Relaxed structures from a DFT study of the reaction O-H* + O-Hf(NEtMe)3* → (O)2Hf(NEtMe)2* + HNEtMe (later ligand exchange; following O-H* + Hf(NEtMe)4 → O-Hf(NEtMe)3* + HNEtMe; the grafted Hf is bonded to one O and two OH of the surface) on hydroxylated α-Al2O3(0001), with 15.3 bridging OH per nm²

They can include metastable forms and reference structures, such as a clean host or a free molecule. Learned potentials proposed many of the starting structures, and made any amorphous part.

A slab (Al49C6H35HfN2O84), relaxed in r2SCAN+rVV10 with the first 35 atoms held:
177
Lattice="12.5758 0 0 -6.2879 10.891 0 0 0 25" pbc="T T F"
Al 0.001 0 6
Al 8.085 1.556 6
Al 3.594 3.112 6
Al -0.897 4.668 6
Al 7.187 6.224 6
Al 2.696 7.78 6
Al -1.796 9.335 6
O 11.002 0.59 6.137
O 1.299 1.069 6.137
O 3.871 1.453 6.137
O 6.511 2.146 6.137
O 9.383 2.625 6.137
O -0.621 3.009 6.137
O 2.019 3.702 6.137
O 4.892 4.181 6.137
O 7.464 4.565 6.137
O -2.472 5.258 6.137
O 0.401 5.737 6.137
O 2.972 6.121 6.137
O 5.612 6.814 6.137
O -4.091 7.293 6.137
O -1.519 7.677 6.137
O 1.121 8.369 6.137
O 3.994 8.848 6.137
O 6.565 9.233 6.137
O -3.37 9.925 6.137
O -0.498 10.404 6.137
O 2.074 10.789 6.137
Al 5.391 1.038 7.002
Al 0.899 2.594 7.002
Al 8.984 4.149 7.002
Al 4.492 5.705 7.002
Al 0.001 7.261 7.002
Al -4.491 8.817 7.002
Al 3.594 10.373 7.002
Al 2.694 0.52 7.279
Al 10.781 2.075 7.281
Al 6.288 3.631 7.281
Al 1.797 5.187 7.282
Al -2.694 6.741 7.281
Al 5.39 8.298 7.281
Al 0.9 9.854 7.28
O 4.277 0.065 8.277
O 6.789 0.558 8.278
O 9.599 0.933 8.277
O -0.216 1.622 8.279
O 2.298 2.115 8.277
O 5.106 2.487 8.278
O 7.868 3.177 8.28
O 10.381 3.674 8.281
O 0.615 4.046 8.279
O 3.377 4.734 8.279
O 5.891 5.227 8.276
O 8.7 5.6 8.281
O -1.116 6.289 8.284
O 1.396 6.782 8.28
O 4.207 7.156 8.279
O 6.971 7.844 8.281
O -3.092 8.336 8.277
O -0.286 8.71 8.279
O 2.479 9.4 8.28
O 4.994 9.894 8.278
O -4.774 10.267 8.276
Al 0.005 0.001 9.15
Al 8.088 1.557 9.149
Al -1.797 9.333 9.135
Al 3.592 3.113 9.15
Al -0.893 4.666 9.154
Al 7.187 6.22 9.152
Al 2.694 7.776 9.152
Al 5.387 1.04 9.608
Al 0.897 2.6 9.615
Al 8.98 4.152 9.613
Al 4.486 5.705 9.613
Al -0.004 7.256 9.619
Al -4.495 8.812 9.61
Al 3.597 10.37 9.607
O 8.367 0.123 10.458
O 11.187 0.477 10.465
O 1.112 0.966 10.465
O 3.869 1.673 10.462
O 6.695 2.029 10.468
O 9.194 2.519 10.465
O -0.63 3.231 10.457
O 2.202 3.591 10.469
O 4.71 4.072 10.457
O 7.461 4.786 10.465
O -2.292 5.15 10.482
O 0.206 5.632 10.478
O 2.967 6.343 10.464
O 5.798 6.702 10.464
O 8.3 7.184 10.47
O -1.527 7.895 10.479
O 1.299 8.267 10.465
O 3.809 8.742 10.464
O 6.568 9.457 10.465
O -3.188 9.821 10.453
O -0.681 10.295 10.461
Al 2.693 0.522 11.387
Al 10.778 2.068 11.382
Al 6.288 3.627 11.386
Al 1.802 5.189 11.432
Al -2.701 6.73 11.416
Al 5.396 8.302 11.39
Al 0.919 9.861 11.361
Al 12.554 0.022 11.722
Al 8.062 1.575 11.724
Al 3.575 3.131 11.715
Al -0.934 4.68 11.722
Al 7.152 6.244 11.721
Al 2.699 7.783 11.723
Al -1.83 9.355 11.682
O 4.243 7.321 12.549
O 6.937 0.427 12.599
H 4.819 0.602 12.645
O 9.6 1.089 12.566
O -0.422 1.544 12.624
O 2.448 1.997 12.604
H 0.327 2.164 12.646
O 5.113 2.647 12.566
O 7.66 3.092 12.63
O 10.523 3.536 12.605
O 0.606 4.244 12.578
O 3.181 4.639 12.615
O 6.036 5.106 12.611
O 8.683 5.769 12.581
O 1.612 6.686 12.633
O 6.77 7.772 12.626
O -2.969 8.244 12.576
H 7.52 8.39 12.625
O -0.29 8.892 12.601
O 2.27 9.309 12.62
O 5.139 9.784 12.605
O -4.769 10.442 12.576
O -2.21 10.863 12.618
H 8.417 3.702 12.652
H 3.911 5.278 12.656
O -1.35 6.199 12.683
H 3.019 9.928 12.663
H 7.312 0.15 13.439
H 2.826 1.742 13.449
H -1.644 3.244 13.425
H 6.442 4.818 13.432
H 5.515 9.492 13.439
H 9.768 1.355 13.47
H 5.259 2.94 13.466
H 0.725 4.44 13.53
H 8.845 6.003 13.494
H 4.383 7.489 13.48
H -2.81 8.113 13.511
H -0.323 9.319 13.486
H -4.632 10.745 13.474
Hf 0.087 6.959 13.766
H 2.943 5.645 14.814
H -1.756 4.751 14.902
H -2.582 9.813 15.057
N 0.23 5.387 15.168
N -0.171 8.504 15.212
H 1.674 9.479 15.211
H -0.693 3.529 15.638
C -0.918 4.611 15.591
H 2.328 7.12 15.589
H -1.916 7.421 15.578
C 2.541 6.055 15.741
C 0.774 9.406 15.83
C -1.366 8.283 16.004
H 0.382 10.428 15.957
C -2.318 9.478 16.065
C 1.288 5.302 16.159
H 1.552 4.245 16.338
H 3.302 5.993 16.522
H -1.264 4.899 16.597
H -3.231 9.227 16.611
H -1.849 10.321 16.576
H 1.086 9.062 16.831
H -1.108 7.969 17.031
H 0.93 5.688 17.13

A slab (Al49C6H35HfN2O84), relaxed in r2SCAN+rVV10 with the first 35 atoms held:
177
Lattice="12.5758 0 0 -6.2879 10.891 0 0 0 25" pbc="T T F"
Al 0.001 0 6
Al 8.085 1.556 6
Al 3.594 3.112 6
Al -0.897 4.668 6
Al 7.187 6.224 6
Al 2.696 7.78 6
Al -1.796 9.335 6
O 11.002 0.59 6.137
O 1.299 1.069 6.137
O 3.871 1.453 6.137
O 6.511 2.146 6.137
O 9.383 2.625 6.137
O -0.621 3.009 6.137
O 2.019 3.702 6.137
O 4.892 4.181 6.137
O 7.464 4.565 6.137
O -2.472 5.258 6.137
O 0.401 5.737 6.137
O 2.972 6.121 6.137
O 5.612 6.814 6.137
O -4.091 7.293 6.137
O -1.519 7.677 6.137
O 1.121 8.369 6.137
O 3.994 8.848 6.137
O 6.565 9.233 6.137
O -3.37 9.925 6.137
O -0.498 10.404 6.137
O 2.074 10.789 6.137
Al 5.391 1.038 7.002
Al 0.899 2.594 7.002
Al 8.984 4.149 7.002
Al 4.492 5.705 7.002
Al 0.001 7.261 7.002
Al -4.491 8.817 7.002
Al 3.594 10.373 7.002
Al 2.694 0.521 7.279
Al 10.781 2.075 7.281
Al 6.288 3.632 7.281
Al 1.797 5.187 7.282
Al -2.694 6.741 7.281
Al 5.39 8.298 7.281
Al 0.9 9.854 7.279
O 4.277 0.065 8.277
O 6.789 0.558 8.278
O 9.599 0.933 8.276
O -0.215 1.621 8.278
O 2.298 2.115 8.277
O 5.105 2.487 8.278
O 7.868 3.178 8.279
O 10.38 3.675 8.28
O 0.615 4.046 8.278
O 3.377 4.734 8.279
O 5.89 5.227 8.276
O 8.699 5.601 8.281
O -1.117 6.29 8.284
O 1.396 6.783 8.281
O 4.206 7.156 8.279
O 6.972 7.844 8.282
O -3.091 8.335 8.278
O -0.286 8.71 8.279
O 2.479 9.4 8.28
O 4.994 9.894 8.278
O -4.773 10.267 8.277
Al 0.006 0.001 9.15
Al 8.089 1.557 9.146
Al -1.797 9.333 9.135
Al 3.591 3.113 9.151
Al -0.894 4.666 9.153
Al 7.186 6.22 9.153
Al 2.694 7.776 9.154
Al 5.387 1.041 9.608
Al 0.898 2.6 9.615
Al 8.98 4.153 9.613
Al 4.484 5.705 9.614
Al -0.004 7.255 9.619
Al -4.495 8.812 9.611
Al 3.599 10.37 9.606
O 8.368 0.125 10.454
O 11.188 0.476 10.463
O 1.114 0.965 10.464
O 3.87 1.671 10.463
O 6.695 2.031 10.466
O 9.194 2.52 10.462
O -0.632 3.229 10.452
O 2.203 3.592 10.468
O 4.709 4.072 10.459
O 7.46 4.787 10.466
O -2.293 5.151 10.482
O 0.204 5.632 10.476
O 2.965 6.344 10.468
O 5.796 6.702 10.464
O 8.3 7.185 10.473
O -1.524 7.892 10.484
O 1.297 8.268 10.466
O 3.807 8.742 10.464
O 6.567 9.457 10.464
O -3.186 9.819 10.453
O -0.679 10.293 10.463
Al 2.695 0.519 11.388
Al 10.778 2.067 11.379
Al 6.286 3.627 11.387
Al 1.797 5.192 11.435
Al -2.702 6.727 11.422
Al 5.394 8.302 11.39
Al 0.925 9.863 11.354
Al 12.556 0.022 11.721
Al 8.063 1.579 11.718
Al 3.572 3.133 11.717
Al -0.934 4.676 11.719
Al 7.15 6.245 11.722
Al 2.693 7.783 11.729
Al -1.829 9.35 11.68
O 6.937 0.43 12.594
H 4.817 0.606 12.638
O 9.598 1.088 12.564
O -0.423 1.543 12.623
O 2.449 1.994 12.604
H 0.323 2.168 12.646
O 5.112 2.644 12.564
O 7.658 3.092 12.629
O 10.52 3.532 12.599
O 0.607 4.234 12.566
O 3.178 4.641 12.617
O 6.031 5.107 12.609
O 8.679 5.769 12.585
O 1.596 6.696 12.637
O 4.24 7.324 12.552
O 6.767 7.772 12.626
O -2.961 8.242 12.585
H 7.518 8.389 12.628
O -0.28 8.892 12.617
O 2.272 9.316 12.618
O 5.139 9.786 12.604
O -4.767 10.438 12.572
O -2.203 10.857 12.623
H 8.412 3.705 12.656
H 3.912 5.275 12.657
O -1.353 6.187 12.691
H 3.025 9.932 12.656
H 7.328 0.17 13.432
H -1.652 3.245 13.422
H 6.425 4.825 13.438
H -0.335 9.419 13.427
H 5.512 9.496 13.44
H 9.77 1.357 13.466
H 2.821 1.743 13.452
H 5.268 2.917 13.468
H 0.716 4.443 13.521
H 8.835 6.02 13.495
H 4.382 7.502 13.48
H -2.767 8.12 13.515
H -4.62 10.73 13.472
Hf 0.071 6.933 13.796
H 2.939 5.871 14.72
H -1.72 4.687 14.928
H 1.272 9.71 15.04
N 0.278 5.305 15.136
N -0.307 8.373 15.283
H -0.616 3.403 15.469
C -0.84 4.483 15.546
H -2.005 7.224 15.641
H -0.233 10.478 15.614
C 2.561 6.049 15.728
C 0.395 9.57 15.682
H 2.241 7.095 15.814
H 1.764 4.066 15.971
C 1.405 5.11 16.031
C -1.47 8.077 16.096
H -2.185 8.92 16.077
H 3.375 5.898 16.44
H -1.125 4.666 16.596
H 0.776 9.529 16.713
H 1.083 5.252 17.078
C -1.171 7.708 17.548
H -0.468 6.874 17.581
H -2.085 7.417 18.072
H -0.733 8.548 18.088

A slab (Al49C6H35HfN2O84), relaxed in r2SCAN+rVV10 with the first 35 atoms held:
177
Lattice="12.5758 0 0 -6.2879 10.891 0 0 0 25" pbc="T T F"
Al 0.001 0 6
Al 8.085 1.556 6
Al 3.594 3.112 6
Al -0.897 4.668 6
Al 7.187 6.224 6
Al 2.696 7.78 6
Al -1.796 9.335 6
O 11.002 0.59 6.137
O 1.299 1.069 6.137
O 3.871 1.453 6.137
O 6.511 2.146 6.137
O 9.383 2.625 6.137
O -0.621 3.009 6.137
O 2.019 3.702 6.137
O 4.892 4.181 6.137
O 7.464 4.565 6.137
O -2.472 5.258 6.137
O 0.401 5.737 6.137
O 2.972 6.121 6.137
O 5.612 6.814 6.137
O -4.091 7.293 6.137
O -1.519 7.677 6.137
O 1.121 8.369 6.137
O 3.994 8.848 6.137
O 6.565 9.233 6.137
O -3.37 9.925 6.137
O -0.498 10.404 6.137
O 2.074 10.788 6.137
Al 5.39 1.038 7.002
Al 0.899 2.594 7.002
Al 8.984 4.149 7.002
Al 4.492 5.705 7.002
Al 0.001 7.261 7.002
Al -4.49 8.817 7.002
Al 3.594 10.373 7.002
Al 2.694 0.521 7.28
Al 10.781 2.075 7.281
Al 6.288 3.632 7.281
Al 1.798 5.187 7.283
Al -2.694 6.74 7.281
Al 5.39 8.297 7.281
Al 0.9 9.854 7.28
O 4.278 0.065 8.278
O 6.79 0.558 8.278
O 9.6 0.933 8.276
O -0.215 1.621 8.278
O 2.298 2.115 8.277
O 5.106 2.487 8.278
O 7.868 3.178 8.279
O 10.38 3.674 8.279
O 0.615 4.047 8.278
O 3.377 4.734 8.28
O 5.89 5.227 8.276
O 8.699 5.6 8.281
O -1.117 6.29 8.284
O 1.396 6.783 8.281
O 4.206 7.156 8.28
O 6.972 7.844 8.282
O -3.091 8.335 8.279
O -0.286 8.711 8.28
O 2.479 9.4 8.281
O 4.994 9.894 8.278
O -4.773 10.267 8.277
Al 0.006 0.001 9.15
Al 8.089 1.558 9.146
Al -1.796 9.333 9.136
Al 3.592 3.113 9.151
Al -0.894 4.667 9.152
Al 7.186 6.22 9.153
Al 2.694 7.776 9.156
Al 5.388 1.041 9.608
Al 0.898 2.6 9.616
Al 8.979 4.153 9.613
Al 4.484 5.705 9.615
Al -0.004 7.255 9.619
Al -4.495 8.812 9.611
Al 3.599 10.37 9.606
O 8.369 0.125 10.454
O 11.188 0.476 10.464
O 1.114 0.966 10.464
O 3.871 1.671 10.462
O 6.695 2.031 10.466
O 9.194 2.52 10.462
O -0.634 3.229 10.45
O 2.204 3.59 10.468
O 4.71 4.072 10.458
O 7.46 4.787 10.465
O -2.293 5.15 10.479
O 0.204 5.634 10.476
O 2.964 6.344 10.469
O 5.797 6.703 10.463
O 8.3 7.184 10.472
O -1.524 7.894 10.486
O 1.297 8.266 10.47
O 3.808 8.742 10.464
O 6.568 9.458 10.464
O -3.186 9.82 10.453
O -0.678 10.294 10.466
Al 2.695 0.521 11.387
Al 10.778 2.067 11.381
Al 6.287 3.628 11.387
Al 1.797 5.189 11.438
Al -2.702 6.727 11.421
Al 5.395 8.303 11.39
Al 0.927 9.863 11.353
Al 12.557 0.024 11.722
Al 8.063 1.58 11.718
Al 3.574 3.133 11.716
Al -0.935 4.676 11.717
Al 7.15 6.245 11.723
Al 2.695 7.781 11.731
Al -1.83 9.351 11.682
O 4.244 7.323 12.55
O 6.939 0.429 12.595
H 4.818 0.608 12.638
O 9.598 1.089 12.565
O -0.422 1.545 12.623
O 2.454 1.993 12.605
H 0.322 2.172 12.647
O 5.114 2.645 12.565
O 7.659 3.093 12.629
O 10.52 3.534 12.603
O 0.605 4.23 12.558
O 3.176 4.639 12.616
O 6.033 5.106 12.611
O 8.679 5.767 12.582
O 6.768 7.773 12.626
O -2.964 8.243 12.583
H 7.519 8.39 12.628
O -0.283 8.895 12.625
O 2.273 9.317 12.616
O 5.139 9.787 12.604
O -4.767 10.441 12.574
O -2.203 10.858 12.623
H 8.414 3.704 12.654
H 3.9 5.282 12.677
O -1.358 6.187 12.685
O 1.609 6.693 12.653
H 3.026 9.933 12.655
H 7.334 0.171 13.432
H 2.83 1.732 13.448
H -1.648 3.253 13.426
H 6.432 4.822 13.436
H -0.326 9.434 13.427
H 5.512 9.497 13.44
H 9.767 1.364 13.466
H 5.266 2.919 13.47
H 0.692 4.446 13.517
H 8.846 6.002 13.494
H 4.392 7.494 13.478
H -2.786 8.123 13.517
H -4.625 10.741 13.472
Hf 0.069 6.933 13.789
H 2.535 3.7 14.806
H 1.304 9.697 15.022
H -1.702 4.652 15.093
N 0.291 5.29 15.094
N -0.255 8.344 15.312
H -0.558 3.375 15.528
H 2.187 6.034 15.527
C -0.765 4.455 15.623
H -0.201 10.451 15.622
H -1.97 7.22 15.682
C 0.443 9.552 15.684
C 2.251 3.916 15.838
C 1.508 5.25 15.892
C -1.421 8.07 16.127
H -2.123 8.925 16.101
H 1.632 3.101 16.22
H 3.156 3.957 16.449
H -0.947 4.646 16.694
H 0.844 9.526 16.707
H 1.285 5.504 16.943
H -0.449 6.859 17.627
C -1.126 7.713 17.583
H -2.045 7.459 18.117
H -0.659 8.547 18.108

A slab (Al49C6H35HfN2O84), relaxed in r2SCAN+rVV10 with the first 35 atoms held:
177
Lattice="12.5758 0 0 -6.2879 10.891 0 0 0 25" pbc="T T F"
Al 0.001 0 6
Al 8.085 1.556 6
Al 3.594 3.112 6
Al -0.897 4.668 6
Al 7.187 6.224 6
Al 2.696 7.78 6
Al -1.796 9.335 6
O 11.002 0.59 6.137
O 1.299 1.069 6.137
O 3.871 1.453 6.137
O 6.511 2.146 6.137
O 9.383 2.625 6.137
O -0.621 3.009 6.137
O 2.019 3.702 6.137
O 4.892 4.181 6.137
O 7.464 4.565 6.137
O -2.472 5.258 6.137
O 0.401 5.737 6.137
O 2.972 6.121 6.137
O 5.612 6.814 6.137
O -4.091 7.293 6.137
O -1.519 7.677 6.137
O 1.121 8.369 6.137
O 3.994 8.848 6.137
O 6.565 9.233 6.137
O -3.37 9.925 6.137
O -0.498 10.404 6.137
O 2.074 10.789 6.137
Al 5.391 1.038 7.002
Al 0.899 2.594 7.002
Al 8.984 4.149 7.002
Al 4.492 5.705 7.002
Al 0.001 7.261 7.002
Al -4.491 8.817 7.002
Al 3.594 10.373 7.002
Al 2.695 0.517 7.281
Al 10.779 2.073 7.28
Al 6.291 3.631 7.279
Al 1.797 5.188 7.279
Al -2.694 6.744 7.281
Al 5.391 8.299 7.283
Al 0.899 9.855 7.28
O 4.275 0.067 8.279
O 6.789 0.56 8.275
O 9.598 0.932 8.279
O -0.217 1.619 8.283
O 2.296 2.113 8.275
O 5.108 2.491 8.277
O 7.87 3.178 8.278
O 10.383 3.667 8.277
O 0.611 4.043 8.282
O 3.379 4.733 8.279
O 5.893 5.228 8.279
O 8.703 5.601 8.277
O -1.113 6.288 8.281
O 1.401 6.783 8.281
O 4.207 7.156 8.282
O 6.971 7.848 8.279
O -3.092 8.341 8.276
O -0.284 8.713 8.277
O 2.478 9.401 8.281
O 4.991 9.893 8.282
O -4.777 10.271 8.282
Al 8.086 1.554 9.149
Al 3.596 3.107 9.139
Al -0.908 4.664 9.154
Al 7.194 6.227 9.151
Al 2.697 7.785 9.16
Al -1.799 9.337 9.153
Al 6.286 10.886 9.16
Al 5.39 1.035 9.611
Al 0.891 2.584 9.602
Al 8.985 4.151 9.612
Al 4.504 5.711 9.606
Al -0.006 7.272 9.604
Al -4.492 8.823 9.618
Al 3.589 10.369 9.618
O 2.215 3.59 10.444
O 8.355 0.12 10.461
O 11.183 0.477 10.473
O 1.103 0.975 10.479
O 3.871 1.676 10.457
O 6.698 2.038 10.458
O 9.192 2.519 10.464
O -0.616 3.221 10.478
O 4.708 4.08 10.471
O 7.469 4.793 10.459
O -2.275 5.133 10.465
O 0.219 5.626 10.455
O 2.97 6.336 10.461
O 5.805 6.707 10.461
O 8.305 7.187 10.46
O -1.521 7.901 10.46
O 1.303 8.252 10.47
O 3.8 8.737 10.472
O 6.567 9.462 10.476
O -3.193 9.821 10.471
O -0.683 10.297 10.46
Al 1.796 5.178 11.27
Al 2.688 0.533 11.419
Al 10.752 2.066 11.389
Al 6.31 3.642 11.384
Al -2.686 6.725 11.383
Al 5.388 8.299 11.401
Al 0.898 9.85 11.384
Al 12.554 0.025 11.739
Al 8.045 1.575 11.723
Al 3.626 3.103 11.706
Al -0.861 4.66 11.744
Al 7.172 6.254 11.721
Al -1.828 9.363 11.721
Al 2.661 7.787 11.758
O 5.154 2.652 12.536
O 4.225 7.309 12.541
O 6.926 0.44 12.611
O 9.576 1.098 12.562
O 2.493 2.041 12.629
H 1.689 2.581 12.613
O 7.667 3.106 12.623
O -2.034 3.57 12.608
O 0.692 4.205 12.643
O 3.175 4.651 12.625
O 6.029 5.123 12.586
O 8.708 5.77 12.567
O -1.283 6.213 12.586
H -0.583 6.889 12.56
O 6.768 7.768 12.631
O -2.944 8.216 12.596
O -0.283 8.876 12.568
O 2.264 9.324 12.631
O 5.132 9.781 12.608
H 3.025 9.93 12.644
O -4.775 10.485 12.607
O -2.229 10.883 12.612
H 4.8 0.614 12.669
O -0.5 1.52 12.663
H 8.421 3.719 12.651
H 3.932 5.273 12.655
O 1.57 6.675 12.67
H 7.517 8.386 12.672
H 0.095 2.267 12.785
H 7.331 0.155 13.433
H 6.356 4.846 13.445
H 9.777 1.299 13.475
H 5.35 2.75 13.465
H -1.738 3.333 13.49
H 8.848 6.051 13.472
H 4.386 7.401 13.481
H -2.603 7.967 13.458
H -0.12 9.161 13.467
H 5.481 9.493 13.456
H -4.577 10.863 13.467
Hf 1.526 5.381 14.091
H 4.281 3.837 14.775
H -0.9 7.351 14.757
H -2.491 5.386 14.863
H 3.603 8.302 15.164
H 5.281 5.206 15.292
N 3.166 5.492 15.379
C 4.342 4.661 15.487
N 0.094 5.715 15.542
C -0.968 6.696 15.63
H -3.135 6.877 15.61
C -2.372 6.095 15.686
H 5.06 7.442 15.722
C 4.049 7.755 16.002
C 3.174 6.556 16.378
H 4.435 4.227 16.495
H 2.149 6.912 16.529
H -0.816 7.331 16.52
H -2.551 5.566 16.624
H 1.098 4.292 16.723
C 0.207 4.928 16.76
H 4.143 8.454 16.837
H -0.657 4.272 16.929
H 3.51 6.153 17.348
H 0.309 5.57 17.651
